Relaxed crystal structures

Sr3AsP2 (P-62m), relaxed in r2SCAN:
{"group": "P-62m", "cell": {"a": 8.168, "c": 6.101}, "sites": [["Sr", "3f", 0.3141, 0, 0], ["Sr", "3g", 0.6382, 0, 0.5], ["As", "2e", 0, 0, 0.2972], ["P", "4h", "1/3", "2/3", 0.1909]]}

Sr2SiO3Cl2 (I4/m), relaxed in r2SCAN:
{"group": "I4/m", "cell": {"a": 11.207, "c": 9.528}, "sites": [["Sr", "16i", 0.0823, 0.2512, 0.2304], ["Si", "8h", 0.3179, 0.4044, 0], ["O", "8h", 0.3366, 0.5508, 0], ["O", "16i", 0.1281, 0.7549, 0.3538], ["Cl", "4d", 0, 0.5, 0.25], ["Cl", "4e", 0, 0, 0.2029], ["Cl", "8h", 0.1, 0.7453, 0]]}
